Relaxed structures from a DFT study of the etch step (*Si)GeH3 + HCl(g) → *SiH + GeH3Cl(g) (HCl breaking the last Ge-Si back bond) on Si(111), with one H on each top Si atom

They can include metastable forms and reference structures, such as a clean host or a free molecule. Learned potentials proposed many of the starting structures, and made any amorphous part.

A slab (GeH20Si54), relaxed in r2SCAN+rVV10 with the first 27 atoms held:
75
Lattice="11.531 0 0 -5.7655 9.9861 0 0 0 25" pbc="T T F"
H 1.922 1.11 6
H 5.765 1.11 6
H 9.609 1.11 6
H 0 4.438 6
H 3.844 4.438 6
H 7.687 4.438 6
H -1.922 7.767 6
H 1.922 7.767 6
H 5.766 7.767 6
Si 1.922 1.11 7.496
Si 5.765 1.11 7.496
Si 9.609 1.11 7.496
Si 0 4.438 7.496
Si 3.844 4.438 7.496
Si 7.687 4.438 7.496
Si -1.922 7.767 7.496
Si 1.922 7.767 7.496
Si 5.766 7.767 7.496
Si 0 0 8.28
Si 3.844 0 8.28
Si 7.687 0 8.28
Si -1.922 3.329 8.28
Si 1.922 3.329 8.28
Si 5.766 3.329 8.28
Si -3.844 6.657 8.28
Si 0 6.657 8.28
Si 3.844 6.657 8.28
Si -0.001 0 10.63
Si 3.843 0.001 10.628
Si 7.687 0.002 10.63
Si -1.921 3.328 10.629
Si 1.922 3.329 10.63
Si 5.766 3.331 10.629
Si -3.843 6.659 10.629
Si 0 6.658 10.628
Si 3.844 6.659 10.63
Si 0.001 2.221 11.417
Si 3.845 2.22 11.416
Si 7.688 2.22 11.418
Si -1.921 5.547 11.416
Si 1.922 5.549 11.416
Si 5.767 5.548 11.417
Si -3.843 8.878 11.417
Si 0 8.877 11.415
Si 3.844 8.878 11.418
Si 0.003 2.219 13.769
Si 3.845 2.224 13.769
Si 7.689 2.221 13.769
Si -1.919 5.549 13.768
Si 1.926 5.548 13.766
Si 5.764 5.549 13.768
Si -3.844 8.877 13.768
Si 0.002 8.879 13.766
Si 3.842 8.877 13.771
Si 1.925 1.11 14.534
Si 5.766 1.111 14.532
Si 9.611 1.111 14.532
Si 0.003 4.439 14.533
Si 3.845 4.44 14.541
Si 7.689 4.441 14.532
Si -1.92 7.769 14.531
Si 1.92 7.767 14.532
Si 5.766 7.768 14.533
H 1.921 1.103 16.029
H 5.767 1.108 16.028
H 9.613 1.112 16.028
H 0.005 4.442 16.029
H 7.701 4.439 16.028
H -1.916 7.769 16.027
H 1.914 7.77 16.027
H 5.768 7.768 16.029
Ge 3.847 4.436 16.919
H 5.22 4.027 17.448
H 2.811 3.451 17.454
H 3.52 5.826 17.459

A slab (GeH20Si54), relaxed in r2SCAN+rVV10 with the first 27 atoms held:
75
Lattice="11.531 0 0 -5.7655 9.9861 0 0 0 25" pbc="T T F"
H 1.922 1.11 6
H 5.765 1.11 6
H 9.609 1.11 6
H 0 4.438 6
H 3.844 4.438 6
H 7.687 4.438 6
H -1.922 7.767 6
H 1.922 7.767 6
H 5.766 7.767 6
Si 1.922 1.11 7.496
Si 5.765 1.11 7.496
Si 9.609 1.11 7.496
Si 0 4.438 7.496
Si 3.844 4.438 7.496
Si 7.687 4.438 7.496
Si -1.922 7.767 7.496
Si 1.922 7.767 7.496
Si 5.766 7.767 7.496
Si 0 0 8.28
Si 3.844 0 8.28
Si 7.687 0 8.28
Si -1.922 3.329 8.28
Si 1.922 3.329 8.28
Si 5.766 3.329 8.28
Si -3.844 6.657 8.28
Si 0 6.657 8.28
Si 3.844 6.657 8.28
Si 0.001 -0.001 10.63
Si 7.688 -0.001 10.629
Si -1.921 3.328 10.63
Si 1.922 3.328 10.629
Si 5.766 3.328 10.629
Si -3.843 6.656 10.629
Si 0 6.657 10.629
Si 3.844 6.657 10.629
Si -1.922 9.985 10.629
Si 0.001 2.218 11.416
Si 3.844 2.217 11.415
Si 7.688 2.218 11.416
Si -1.92 5.547 11.416
Si 1.922 5.548 11.415
Si 5.767 5.547 11.415
Si -3.843 8.875 11.416
Si 0 8.876 11.416
Si 3.845 8.875 11.416
Si 0.001 2.218 13.767
Si 3.844 2.221 13.766
Si 7.689 2.218 13.767
Si -1.92 5.547 13.768
Si 1.926 5.545 13.766
Si 5.764 5.544 13.766
Si -3.842 8.874 13.768
Si 0.001 8.876 13.768
Si 3.845 8.875 13.767
Si 1.923 1.108 14.529
Si 5.766 1.11 14.53
Si 9.611 1.108 14.53
Si 0.004 4.436 14.53
Si 3.845 4.437 14.542
Si 7.689 4.436 14.529
Si -1.92 7.765 14.53
Si 1.924 7.765 14.529
Si 5.766 7.763 14.53
H 1.918 1.104 16.025
H 5.768 1.112 16.026
H 9.611 1.108 16.025
H 0.006 4.434 16.026
H 7.696 4.433 16.025
H -1.92 7.765 16.026
H 1.922 7.772 16.025
H 5.764 7.762 16.026
Ge 3.846 4.436 16.927
H 3.535 3.041 17.462
H 5.21 4.864 17.462
H 2.794 5.404 17.462

A slab (GeH20Si54), relaxed in r2SCAN+rVV10 with the first 27 atoms held:
75
Lattice="11.531 0 0 -5.7655 9.9861 0 0 0 27.5" pbc="T T F"
H 1.922 1.11 6
H 5.765 1.11 6
H 9.609 1.11 6
H 0 4.438 6
H 3.844 4.438 6
H 7.687 4.438 6
H -1.922 7.767 6
H 1.922 7.767 6
H 5.766 7.767 6
Si 1.922 1.11 7.496
Si 5.765 1.11 7.496
Si 9.609 1.11 7.496
Si 0 4.438 7.496
Si 3.844 4.438 7.496
Si 7.687 4.438 7.496
Si -1.922 7.767 7.496
Si 1.922 7.767 7.496
Si 5.766 7.767 7.496
Si 0 0 8.28
Si 3.844 0 8.28
Si 7.687 0 8.28
Si -1.922 3.329 8.28
Si 1.922 3.329 8.28
Si 5.766 3.329 8.28
Si -3.844 6.657 8.28
Si 0 6.657 8.28
Si 3.844 6.657 8.28
Si 0 0 10.63
Si 3.843 0 10.628
Si 7.688 0 10.63
Si -1.922 3.328 10.63
Si 1.922 3.329 10.63
Si 5.766 3.329 10.63
Si -3.843 6.657 10.629
Si 0 6.658 10.628
Si 3.844 6.657 10.63
Si 0.001 2.219 11.417
Si 3.844 2.218 11.416
Si 7.688 2.219 11.418
Si -1.92 5.548 11.415
Si 1.922 5.548 11.415
Si 5.767 5.548 11.416
Si -3.843 8.875 11.415
Si 0.001 8.877 11.414
Si 3.844 8.876 11.418
Si 0 2.219 13.769
Si 3.844 2.221 13.767
Si 7.688 2.219 13.769
Si -1.921 5.548 13.766
Si 1.925 5.547 13.766
Si 5.764 5.546 13.767
Si -3.843 8.875 13.766
Si -0.001 8.877 13.765
Si 3.844 8.876 13.77
Si 1.923 1.108 14.529
Si 5.766 1.109 14.531
Si 9.61 1.109 14.532
Si 0.002 4.438 14.53
Si 3.844 4.438 14.54
Si 7.69 4.439 14.53
Si -1.92 7.766 14.529
Si 1.921 7.767 14.529
Si 5.767 7.765 14.53
H 1.919 1.098 16.024
H 5.765 1.105 16.027
H 9.61 1.111 16.028
H 0 4.441 16.026
H 7.701 4.44 16.026
H -1.92 7.767 16.025
H 1.913 7.775 16.024
H 5.771 7.764 16.026
Ge 3.85 4.435 16.918
H 5.218 4.007 17.444
H 2.8 3.465 17.452
H 3.538 5.829 17.455

A slab (ClGeH21Si54), relaxed in r2SCAN+rVV10 with the first 27 atoms held:
77
Lattice="11.531 0 0 -5.7655 9.9861 0 0 0 27.5" pbc="T T F"
H 1.922 1.11 6
H 5.765 1.11 6
H 9.609 1.11 6
H 0 4.438 6
H 3.844 4.438 6
H 7.687 4.438 6
H -1.922 7.767 6
H 1.922 7.767 6
H 5.766 7.767 6
Si 1.922 1.11 7.496
Si 5.765 1.11 7.496
Si 9.609 1.11 7.496
Si 0 4.438 7.496
Si 3.844 4.438 7.496
Si 7.687 4.438 7.496
Si -1.922 7.767 7.496
Si 1.922 7.767 7.496
Si 5.766 7.767 7.496
Si 0 0 8.28
Si 3.844 0 8.28
Si 7.687 0 8.28
Si -1.922 3.329 8.28
Si 1.922 3.329 8.28
Si 5.766 3.329 8.28
Si -3.844 6.657 8.28
Si 0 6.657 8.28
Si 3.844 6.657 8.28
Si 0 0 10.63
Si 3.843 0 10.629
Si -1.921 3.328 10.63
Si 1.922 3.329 10.63
Si 5.765 3.329 10.63
Si -3.842 6.658 10.629
Si 0.001 6.657 10.629
Si 3.844 6.657 10.63
Si 1.922 9.984 10.627
Si 0.002 2.218 11.418
Si 3.844 2.218 11.417
Si 7.688 2.217 11.411
Si -1.92 5.548 11.415
Si 1.923 5.547 11.418
Si 5.768 5.548 11.414
Si -3.843 8.876 11.418
Si 0 8.876 11.414
Si 3.844 8.876 11.415
Si 0.002 2.218 13.771
Si 3.844 2.221 13.769
Si 7.688 2.208 13.762
Si 1.926 5.546 13.771
Si -1.914 5.551 13.767
Si 5.759 5.55 13.766
Si -3.843 8.875 13.77
Si 0 8.874 13.764
Si 3.842 8.875 13.766
Si 1.924 1.107 14.534
Si 5.764 1.106 14.531
Si 9.612 1.107 14.531
Si 0.004 4.436 14.534
Si 3.846 4.437 14.546
Si 7.69 4.432 14.5
Si -1.92 7.768 14.535
Si 1.921 7.767 14.531
Si 5.764 7.769 14.532
H 1.922 1.101 16.029
H 5.772 1.104 16.026
H 9.605 1.109 16.026
H -0.001 4.439 16.03
H 7.704 4.395 16.003
H -1.913 7.767 16.029
H 1.916 7.776 16.026
H 5.755 7.773 16.026
Ge 3.888 4.449 16.924
H 7.517 5.642 17.334
H 5.212 3.871 17.419
H 2.75 3.602 17.485
H 3.754 5.874 17.45
Cl 7.523 6.508 18.286

A slab (ClGeH21Si54), relaxed in r2SCAN+rVV10 with the first 27 atoms held:
77
Lattice="11.531 0 0 -5.7655 9.9861 0 0 0 27.5" pbc="T T F"
H 1.922 1.11 6
H 5.765 1.11 6
H 9.609 1.11 6
H 0 4.438 6
H 3.844 4.438 6
H 7.687 4.438 6
H -1.922 7.767 6
H 1.922 7.767 6
H 5.766 7.767 6
Si 1.922 1.11 7.496
Si 5.765 1.11 7.496
Si 9.609 1.11 7.496
Si 0 4.438 7.496
Si 3.844 4.438 7.496
Si 7.687 4.438 7.496
Si -1.922 7.767 7.496
Si 1.922 7.767 7.496
Si 5.766 7.767 7.496
Si 0 0 8.28
Si 3.844 0 8.28
Si 7.687 0 8.28
Si -1.922 3.329 8.28
Si 1.922 3.329 8.28
Si 5.766 3.329 8.28
Si -3.844 6.657 8.28
Si 0 6.657 8.28
Si 3.844 6.657 8.28
Si -0.001 0.001 10.63
Si 3.843 0.001 10.629
Si 7.688 0 10.627
Si -1.921 3.328 10.63
Si 1.922 3.329 10.631
Si 5.765 3.329 10.629
Si -3.843 6.658 10.629
Si 0.001 6.656 10.629
Si 3.844 6.657 10.63
Si 0.001 2.219 11.42
Si 3.844 2.219 11.418
Si 7.687 2.218 11.414
Si -1.921 5.547 11.416
Si 1.923 5.547 11.418
Si 5.768 5.548 11.416
Si -3.843 8.877 11.416
Si 0.001 8.876 11.412
Si 3.843 8.876 11.415
Si 0.001 2.219 13.773
Si 3.845 2.223 13.771
Si 7.689 2.216 13.764
Si -1.923 5.54 13.768
Si 1.927 5.545 13.771
Si 5.765 5.546 13.767
Si -3.851 8.879 13.768
Si 0.007 8.88 13.762
Si 3.843 8.877 13.765
Si 1.925 1.11 14.535
Si 5.767 1.11 14.531
Si 9.609 1.108 14.532
Si 0.003 4.438 14.536
Si 3.849 4.44 14.546
Si 7.685 4.432 14.531
Si -1.919 7.767 14.504
Si 1.924 7.765 14.531
Si 5.761 7.766 14.532
H 1.925 1.103 16.031
H 5.772 1.1 16.026
H 9.605 1.106 16.027
H -0.004 4.443 16.031
H 7.694 4.418 16.024
H -1.895 7.783 16.009
H 1.917 7.774 16.026
H 5.756 7.777 16.025
Ge 3.888 4.459 16.925
H -3.093 7.092 17.213
H 5.157 3.778 17.43
H 3.87 5.897 17.436
H 2.677 3.721 17.488
Cl 7.683 6.626 18.147
